Relaxed structures: Fm-3m Al(111) on P6222 TaGe2(0001)

3 cells of Al(111) on 1 of TaGe2(0001), with [11-2] along [11-20]; the film is strained by +1.6% and +1.6% in the plane and −1.1% along its normal. The learned potential PET-MAD placed the film on the substrate, for up to three pairs of terminations. DFT then relaxed up to 6 Å on each side of the interface, with the rest of the substrate held and the rest of the film rigid, and the same atoms of each slab alone.

The interface (Al18Ge12Ta6), relaxed in r2SCAN+rVV10:
36
Lattice="4.9481 0 0 -2.474 4.2852 0 0 0 38.4" pbc="T T F"
Ge 3.684 0.716 6.771
Ge -1.198 3.585 6.77
Ta 1.244 2.143 7.025
Ge 1.22 0.669 9.108
Ta -1.236 2.143 9.11
Ge 1.258 3.618 9.108
Ta 2.474 0 11.338
Ge 0 1.402 11.338
Ge 2.474 2.883 11.338
Ge 3.733 0.699 13.591
Ta 1.242 2.143 13.577
Ge -1.253 3.586 13.59
Ge 1.191 0.699 15.831
Ta 3.708 2.139 15.833
Ge 1.286 3.588 15.831
Ta 0.002 4.285 17.991
Ge 0.018 1.452 18.16
Ge 2.475 2.864 18.163
Al 4.085 0.025 20.334
Al 1.688 1.404 20.335
Al -0.792 2.915 20.336
Al 0.821 0.006 22.609
Al 3.305 1.435 22.595
Al 0.838 2.853 22.607
Al -0.005 1.419 24.899
Al 2.469 2.847 24.899
Al -0.005 4.276 24.899
Al 1.644 1.419 27.171
Al -0.83 2.847 27.171
Al 1.644 4.276 27.171
Al 3.298 1.415 29.44
Al 0.824 2.844 29.44
Al -1.65 4.272 29.44
Al 0.001 1.409 31.737
Al 2.475 2.837 31.737
Al 0.001 4.266 31.737

The strained slab of Fm-3m Al(111) alone (Al18), relaxed in r2SCAN+rVV10:
18
Lattice="4.9481 0 0 -2.474 4.2852 0 0 0 25.6" pbc="T T F"
Al 4.162 0.046 7.013
Al 1.688 1.475 7.013
Al -0.786 2.903 7.013
Al 0.846 0.017 9.341
Al 3.32 1.446 9.341
Al 0.846 2.874 9.341
Al 2.494 0.015 11.664
Al 0.02 1.443 11.664
Al 2.494 2.871 11.664
Al 4.143 0.015 13.936
Al 1.669 1.443 13.936
Al -0.805 2.871 13.936
Al 0.849 0.011 16.205
Al 3.323 1.439 16.205
Al 0.849 2.868 16.205
Al 2.5 0.005 18.502
Al 0.026 1.433 18.502
Al 2.5 2.862 18.502
